Relaxed structures from a DFT study of these cases:
- the reaction H2 → H* + H* (opening one of the surface's Si-Si bonds) on Si(100)-(2×1), with one H on each dimer atom
- H2 adsorbed on Si(100)-(2×1), with one H on each dimer atom

They can include metastable forms and reference structures, such as a clean host or a free molecule. Learned potentials proposed many of the starting structures, and made any amorphous part.

A slab (H26Si56), relaxed in r2SCAN+rVV10 with the first 32 atoms held:
82
Lattice="10.8715 0 0 0 10.8715 0 0 0 25" pbc="T T F"
H 0.806 0.806 6.006
H 6.239 0.804 6
H 1.912 1.912 6.006
H 7.35 1.914 6
H 3.524 3.524 6.006
H 8.957 3.522 6
H 4.63 4.63 6.006
H 10.068 4.632 6
H 0.804 6.239 6
H 6.242 6.242 6.006
H 7.348 7.348 6.006
H 1.914 7.35 6
H 3.522 8.957 6
H 8.959 8.959 6.006
H 4.632 10.068 6
H 10.066 10.066 6.006
Si 0 0 6.928
Si 5.436 0 6.928
Si 2.718 2.718 6.928
Si 8.154 2.718 6.928
Si 0 5.436 6.928
Si 5.436 5.436 6.928
Si 2.718 8.154 6.928
Si 8.154 8.154 6.928
Si 4.077 1.359 8.287
Si 9.513 1.359 8.287
Si 1.359 4.077 8.287
Si 6.795 4.077 8.287
Si 4.077 6.795 8.287
Si 9.513 6.795 8.287
Si 1.359 9.513 8.287
Si 6.795 9.513 8.287
Si 8.131 0.024 9.643
Si 5.459 2.695 9.643
Si 10.849 2.741 9.643
Si 8.177 5.413 9.643
Si 2.695 5.46 9.644
Si 0.024 8.131 9.644
Si 5.412 8.177 9.644
Si 2.741 10.848 9.644
Si 1.359 1.358 10.917
Si 4.077 4.078 10.917
Si 6.794 6.795 10.917
Si 9.514 9.513 10.917
Si 6.794 1.359 11.083
Si 9.513 4.077 11.083
Si 1.361 6.796 11.085
Si 4.075 9.511 11.085
Si 0.001 -0.001 12.234
Si 2.718 2.718 12.23
Si 5.435 5.437 12.234
Si 8.154 8.154 12.23
Si 8.154 2.718 12.482
Si 0.002 5.437 12.483
Si 2.718 8.154 12.491
Si 5.435 10.87 12.483
Si 9.588 1.283 13.722
Si 3.999 1.435 13.722
Si 1.437 4.001 13.722
Si 6.719 4.152 13.722
Si 4.154 6.717 13.732
Si 9.436 6.872 13.721
Si 6.871 9.435 13.722
Si 1.282 9.59 13.732
Si 2.208 0.515 14.943
Si 0.504 2.215 14.94
Si 4.932 3.221 14.94
Si 3.228 4.921 14.944
Si 7.651 5.94 14.94
Si 5.951 7.644 14.943
Si 10.357 8.664 14.943
Si 8.657 10.367 14.941
H 2.586 0.152 16.341
H 0.127 2.593 16.334
H 5.309 2.842 16.334
H 2.85 5.284 16.341
H 8.03 5.562 16.334
H 5.589 8.021 16.341
H 10.719 8.286 16.341
H 8.278 10.745 16.335
H 2.993 7.902 16.796
H 2.445 8.405 16.792

A slab (H26Si56), relaxed in r2SCAN+rVV10 with the first 32 atoms held:
82
Lattice="10.8715 0 0 0 10.8715 0 0 0 25" pbc="T T F"
H 0.806 0.806 6.006
H 6.239 0.804 6
H 1.912 1.912 6.006
H 7.35 1.914 6
H 3.524 3.524 6.006
H 8.957 3.522 6
H 4.63 4.63 6.006
H 10.068 4.632 6
H 0.804 6.239 6
H 6.242 6.242 6.006
H 7.348 7.348 6.006
H 1.914 7.35 6
H 3.522 8.957 6
H 8.959 8.959 6.006
H 4.632 10.068 6
H 10.066 10.066 6.006
Si 0 0 6.928
Si 5.436 0 6.928
Si 2.718 2.718 6.928
Si 8.154 2.718 6.928
Si 0 5.436 6.928
Si 5.436 5.436 6.928
Si 2.718 8.154 6.928
Si 8.154 8.154 6.928
Si 4.077 1.359 8.287
Si 9.513 1.359 8.287
Si 1.359 4.077 8.287
Si 6.795 4.077 8.287
Si 4.077 6.795 8.287
Si 9.513 6.795 8.287
Si 1.359 9.513 8.287
Si 6.795 9.513 8.287
Si 8.132 0.024 9.644
Si 5.46 2.694 9.643
Si 10.848 2.742 9.644
Si 8.177 5.412 9.643
Si 2.695 5.459 9.642
Si 0.024 8.13 9.643
Si 5.413 8.177 9.643
Si 2.74 10.849 9.644
Si 1.356 1.358 10.918
Si 4.079 4.077 10.917
Si 6.795 6.793 10.916
Si 9.513 9.514 10.917
Si 6.797 1.361 11.085
Si 9.51 4.074 11.084
Si 1.359 6.795 11.083
Si 4.078 9.513 11.083
Si 10.87 0.002 12.236
Si 2.718 2.719 12.23
Si 5.439 5.433 12.235
Si 8.154 8.152 12.229
Si 5.437 0.002 12.482
Si 8.154 2.718 12.492
Si 10.87 5.434 12.482
Si 2.718 8.153 12.483
Si 9.59 1.28 13.734
Si 4.002 1.436 13.721
Si 1.435 4 13.722
Si 6.717 4.153 13.733
Si 4.153 6.719 13.723
Si 9.437 6.869 13.721
Si 6.873 9.435 13.722
Si 1.283 9.588 13.724
Si 2.215 0.505 14.942
Si 0.515 2.209 14.945
Si 4.92 3.226 14.946
Si 3.222 4.932 14.942
Si 7.645 5.95 14.943
Si 5.941 7.65 14.942
Si 10.367 8.657 14.941
Si 8.662 10.357 14.944
H 2.593 0.128 16.336
H 0.152 2.586 16.343
H 5.281 2.848 16.343
H 2.844 5.308 16.337
H 8.023 5.587 16.341
H 5.566 8.027 16.337
H 10.743 8.282 16.337
H 8.28 10.718 16.341
H 8.313 3.052 16.74
H 7.993 2.386 16.818

A slab (H26Si56), relaxed in r2SCAN+rVV10 with the first 32 atoms held:
82
Lattice="10.8715 0 0 0 10.8715 0 0 0 25" pbc="T T F"
H 0.806 0.806 6.006
H 6.239 0.804 6
H 1.912 1.912 6.006
H 7.35 1.914 6
H 3.524 3.524 6.006
H 8.957 3.522 6
H 4.63 4.63 6.006
H 10.068 4.632 6
H 0.804 6.239 6
H 6.242 6.242 6.006
H 7.348 7.348 6.006
H 1.914 7.35 6
H 3.522 8.957 6
H 8.959 8.959 6.006
H 4.632 10.068 6
H 10.066 10.066 6.006
Si 0 0 6.928
Si 5.436 0 6.928
Si 2.718 2.718 6.928
Si 8.154 2.718 6.928
Si 0 5.436 6.928
Si 5.436 5.436 6.928
Si 2.718 8.154 6.928
Si 8.154 8.154 6.928
Si 4.077 1.359 8.287
Si 9.513 1.359 8.287
Si 1.359 4.077 8.287
Si 6.795 4.077 8.287
Si 4.077 6.795 8.287
Si 9.513 6.795 8.287
Si 1.359 9.513 8.287
Si 6.795 9.513 8.287
Si 8.132 0.022 9.645
Si 5.459 2.694 9.644
Si 10.848 2.742 9.645
Si 8.177 5.413 9.644
Si 2.695 5.459 9.644
Si 0.023 8.13 9.644
Si 5.414 8.178 9.645
Si 2.741 10.849 9.645
Si 1.358 1.359 10.919
Si 4.077 4.077 10.918
Si 6.796 6.795 10.919
Si 9.512 9.512 10.92
Si 6.795 1.359 11.086
Si 9.512 4.077 11.085
Si 1.359 6.795 11.086
Si 4.078 9.513 11.086
Si 0.001 0 12.235
Si 2.718 2.719 12.236
Si 5.436 5.435 12.234
Si 8.154 8.153 12.239
Si 5.437 0 12.489
Si 8.153 2.718 12.488
Si -0.001 5.436 12.489
Si 2.718 8.153 12.487
Si 9.59 1.281 13.727
Si 4.001 1.435 13.729
Si 1.435 4.001 13.73
Si 6.717 4.154 13.727
Si 4.154 6.718 13.727
Si 9.437 6.87 13.734
Si 6.873 9.435 13.735
Si 1.282 9.589 13.729
Si 2.211 0.507 14.949
Si 0.507 2.21 14.948
Si 4.928 3.225 14.949
Si 3.226 4.93 14.949
Si 7.645 5.941 14.949
Si 5.942 7.645 14.952
Si 10.368 8.663 14.951
Si 8.663 10.366 14.951
H 2.588 0.129 16.343
H 0.127 2.585 16.343
H 5.306 2.849 16.343
H 2.85 5.307 16.344
H 8.019 5.551 16.342
H 5.555 8.02 16.344
H 10.754 8.29 16.343
H 8.286 10.754 16.343
H 8.204 7.773 17.944
H 8.111 8.505 18.032

A slab (H26Si56), relaxed in r2SCAN+rVV10 with the first 32 atoms held:
82
Lattice="10.8715 0 0 0 10.8715 0 0 0 25" pbc="T T F"
H 0.806 0.806 6.006
H 6.239 0.804 6
H 1.912 1.912 6.006
H 7.35 1.914 6
H 3.524 3.524 6.006
H 8.957 3.522 6
H 4.63 4.63 6.006
H 10.068 4.632 6
H 0.804 6.239 6
H 6.242 6.242 6.006
H 7.348 7.348 6.006
H 1.914 7.35 6
H 3.522 8.957 6
H 8.959 8.959 6.006
H 4.632 10.068 6
H 10.066 10.066 6.006
Si 0 0 6.928
Si 5.436 0 6.928
Si 2.718 2.718 6.928
Si 8.154 2.718 6.928
Si 0 5.436 6.928
Si 5.436 5.436 6.928
Si 2.718 8.154 6.928
Si 8.154 8.154 6.928
Si 4.077 1.359 8.287
Si 9.513 1.359 8.287
Si 1.359 4.077 8.287
Si 6.795 4.077 8.287
Si 4.077 6.795 8.287
Si 9.513 6.795 8.287
Si 1.359 9.513 8.287
Si 6.795 9.513 8.287
Si 8.13 0.023 9.644
Si 5.459 2.694 9.643
Si 10.848 2.742 9.643
Si 8.177 5.413 9.644
Si 2.694 5.459 9.643
Si 0.023 8.131 9.644
Si 5.413 8.177 9.644
Si 2.742 10.848 9.644
Si 1.359 1.359 10.916
Si 4.077 4.077 10.916
Si 6.795 6.795 10.917
Si 9.513 9.513 10.917
Si 6.795 1.359 11.085
Si 9.513 4.077 11.084
Si 1.359 6.795 11.084
Si 4.077 9.513 11.085
Si 0 0.001 12.231
Si 2.718 2.718 12.232
Si 5.435 5.436 12.23
Si 8.154 8.154 12.234
Si 5.436 0 12.486
Si 8.154 2.718 12.485
Si 0 5.436 12.486
Si 2.718 8.154 12.485
Si 9.59 1.281 13.724
Si 4 1.436 13.725
Si 1.436 4 13.725
Si 6.717 4.154 13.723
Si 4.154 6.717 13.723
Si 9.436 6.873 13.727
Si 6.873 9.436 13.728
Si 1.282 9.59 13.723
Si 2.21 0.507 14.943
Si 0.507 2.21 14.943
Si 4.928 3.226 14.943
Si 3.226 4.929 14.943
Si 7.645 5.942 14.942
Si 5.942 7.646 14.945
Si 10.366 8.663 14.945
Si 8.662 10.366 14.946
H 2.588 0.129 16.337
H 0.129 2.588 16.337
H 5.308 2.848 16.337
H 2.848 5.308 16.337
H 8.022 5.558 16.335
H 5.558 8.022 16.337
H 10.751 8.286 16.337
H 8.284 10.751 16.338
H 8.167 7.862 17.831
H 8.177 8.297 18.433

A slab (H26Si56), relaxed in r2SCAN+rVV10 with the first 32 atoms held:
82
Lattice="10.8715 0 0 0 10.8715 0 0 0 25" pbc="T T F"
H 0.806 0.806 6.006
H 6.239 0.804 6
H 1.912 1.912 6.006
H 7.35 1.914 6
H 3.524 3.524 6.006
H 8.957 3.522 6
H 4.63 4.63 6.006
H 10.068 4.632 6
H 0.804 6.239 6
H 6.242 6.242 6.006
H 7.348 7.348 6.006
H 1.914 7.35 6
H 3.522 8.957 6
H 8.959 8.959 6.006
H 4.632 10.068 6
H 10.066 10.066 6.006
Si 0 0 6.928
Si 5.436 0 6.928
Si 2.718 2.718 6.928
Si 8.154 2.718 6.928
Si 0 5.436 6.928
Si 5.436 5.436 6.928
Si 2.718 8.154 6.928
Si 8.154 8.154 6.928
Si 4.077 1.359 8.287
Si 9.513 1.359 8.287
Si 1.359 4.077 8.287
Si 6.795 4.077 8.287
Si 4.077 6.795 8.287
Si 9.513 6.795 8.287
Si 1.359 9.513 8.287
Si 6.795 9.513 8.287
Si 8.13 0.024 9.644
Si 5.459 2.695 9.644
Si 10.849 2.741 9.644
Si 8.177 5.413 9.644
Si 2.695 5.459 9.644
Si 0.024 8.131 9.644
Si 5.413 8.177 9.643
Si 2.741 10.848 9.644
Si 1.359 1.359 10.917
Si 4.077 4.077 10.917
Si 6.795 6.795 10.917
Si 9.513 9.513 10.917
Si 6.795 1.359 11.085
Si 9.513 4.077 11.084
Si 1.359 6.795 11.085
Si 4.077 9.513 11.084
Si 0 0 12.232
Si 2.718 2.718 12.232
Si 5.436 5.436 12.232
Si 8.154 8.154 12.232
Si 5.436 0 12.485
Si 8.154 2.718 12.486
Si 0 5.436 12.486
Si 2.718 8.154 12.486
Si 9.59 1.283 13.725
Si 4 1.436 13.725
Si 1.436 4 13.725
Si 6.719 4.154 13.725
Si 4.154 6.718 13.725
Si 9.436 6.872 13.725
Si 6.871 9.436 13.725
Si 1.282 9.59 13.725
Si 2.211 0.507 14.944
Si 0.508 2.211 14.944
Si 4.929 3.225 14.943
Si 3.227 4.927 14.943
Si 7.647 5.944 14.945
Si 5.943 7.646 14.945
Si 10.363 8.662 14.943
Si 8.66 10.365 14.944
H 2.588 0.129 16.338
H 0.131 2.59 16.339
H 5.307 2.847 16.337
H 2.85 5.303 16.338
H 8.027 5.567 16.339
H 5.565 8.024 16.339
H 10.738 8.286 16.338
H 8.282 10.743 16.338
H 1.787 6.707 18.628
H 1.27 7.23 18.733

A slab (H26Si56), relaxed in r2SCAN+rVV10 with the first 32 atoms held:
82
Lattice="10.8715 0 0 0 10.8715 0 0 0 25" pbc="T T F"
H 0.806 0.806 6.006
H 6.239 0.804 6
H 1.912 1.912 6.006
H 7.35 1.914 6
H 3.524 3.524 6.006
H 8.957 3.522 6
H 4.63 4.63 6.006
H 10.068 4.632 6
H 0.804 6.239 6
H 6.242 6.242 6.006
H 7.348 7.348 6.006
H 1.914 7.35 6
H 3.522 8.957 6
H 8.959 8.959 6.006
H 4.632 10.068 6
H 10.066 10.066 6.006
Si 0 0 6.928
Si 5.436 0 6.928
Si 2.718 2.718 6.928
Si 8.154 2.718 6.928
Si 0 5.436 6.928
Si 5.436 5.436 6.928
Si 2.718 8.154 6.928
Si 8.154 8.154 6.928
Si 4.077 1.359 8.287
Si 9.513 1.359 8.287
Si 1.359 4.077 8.287
Si 6.795 4.077 8.287
Si 4.077 6.795 8.287
Si 9.513 6.795 8.287
Si 1.359 9.513 8.287
Si 6.795 9.513 8.287
Si 8.132 0.023 9.645
Si 5.46 2.694 9.644
Si 10.848 2.742 9.645
Si 8.176 5.413 9.644
Si 2.695 5.459 9.643
Si 0.024 8.13 9.644
Si 5.413 8.178 9.645
Si 2.74 10.849 9.645
Si 1.358 1.358 10.921
Si 4.077 4.077 10.92
Si 6.795 6.794 10.919
Si 9.513 9.513 10.919
Si 6.795 1.36 11.086
Si 9.512 4.076 11.085
Si 1.359 6.795 11.085
Si 4.077 9.513 11.086
Si 0 -0.001 12.237
Si 2.718 2.719 12.236
Si 5.437 5.435 12.236
Si 8.154 8.152 12.235
Si 5.437 0.001 12.487
Si 8.154 2.718 12.489
Si -0.001 5.435 12.487
Si 2.718 8.153 12.489
Si 9.589 1.279 13.73
Si 4.002 1.435 13.729
Si 1.435 4.001 13.731
Si 6.718 4.153 13.729
Si 4.154 6.719 13.73
Si 9.436 6.869 13.729
Si 6.873 9.435 13.73
Si 1.282 9.587 13.732
Si 2.212 0.507 14.949
Si 0.509 2.208 14.947
Si 7.646 5.943 14.949
Si 5.944 7.646 14.95
Si 4.928 3.225 14.95
Si 3.226 4.929 14.95
Si 10.364 8.66 14.95
Si 8.66 10.364 14.951
H 2.589 0.13 16.344
H 0.131 2.579 16.343
H 5.304 2.849 16.345
H 2.849 5.305 16.346
H 8.019 5.564 16.344
H 5.568 8.024 16.345
H 10.739 8.283 16.345
H 8.281 10.742 16.345
H 9.651 3.803 18.273
H 9.2 4.009 18.824

A slab (H26Si56), relaxed in r2SCAN+rVV10 with the first 32 atoms held:
82
Lattice="10.8715 0 0 0 10.8715 0 0 0 25" pbc="T T F"
H 0.806 0.806 6.005
H 6.239 0.804 6
H 1.912 1.912 6.005
H 7.35 1.914 6
H 3.524 3.524 6.005
H 8.957 3.522 6
H 4.63 4.63 6.005
H 10.068 4.632 6
H 0.804 6.239 6
H 6.242 6.242 6.005
H 7.348 7.348 6.005
H 1.914 7.35 6
H 3.522 8.957 6
H 8.959 8.959 6.005
H 4.632 10.068 6
H 10.066 10.066 6.005
Si 0 0 6.928
Si 5.436 0 6.928
Si 2.718 2.718 6.928
Si 8.154 2.718 6.928
Si 0 5.436 6.928
Si 5.436 5.436 6.928
Si 2.718 8.154 6.928
Si 8.154 8.154 6.928
Si 4.077 1.359 8.287
Si 9.513 1.359 8.287
Si 1.359 4.077 8.287
Si 6.795 4.077 8.287
Si 4.077 6.795 8.287
Si 9.513 6.795 8.287
Si 1.359 9.513 8.287
Si 6.795 9.513 8.287
Si 8.131 0.023 9.644
Si 5.459 2.694 9.643
Si 10.848 2.742 9.643
Si 8.177 5.413 9.643
Si 2.694 5.459 9.643
Si 0.023 8.13 9.643
Si 5.413 8.178 9.643
Si 2.74 10.849 9.644
Si 1.358 1.359 10.918
Si 4.077 4.077 10.917
Si 6.795 6.794 10.916
Si 9.513 9.513 10.917
Si 6.795 1.36 11.084
Si 9.512 4.076 11.083
Si 1.359 6.795 11.084
Si 4.077 9.513 11.085
Si 0 0 12.233
Si 2.717 2.719 12.232
Si 5.436 5.436 12.232
Si 8.154 8.153 12.232
Si 5.436 0.001 12.485
Si 8.153 2.718 12.485
Si -0.001 5.436 12.485
Si 2.717 8.154 12.486
Si 9.59 1.281 13.725
Si 4.001 1.436 13.724
Si 1.435 4.002 13.726
Si 6.717 4.154 13.724
Si 4.154 6.719 13.726
Si 9.436 6.871 13.725
Si 6.873 9.435 13.725
Si 1.282 9.59 13.727
Si 2.211 0.509 14.945
Si 0.507 2.211 14.944
Si 4.928 3.225 14.944
Si 3.226 4.929 14.945
Si 7.647 5.943 14.944
Si 5.945 7.647 14.946
Si 10.364 8.662 14.944
Si 8.66 10.366 14.945
H 2.589 0.131 16.339
H 0.127 2.585 16.339
H 5.306 2.848 16.339
H 2.85 5.306 16.34
H 8.022 5.563 16.338
H 5.568 8.025 16.339
H 10.74 8.287 16.339
H 8.28 10.744 16.338
H 0.345 5.372 21.263
H 10.529 5.644 21.301
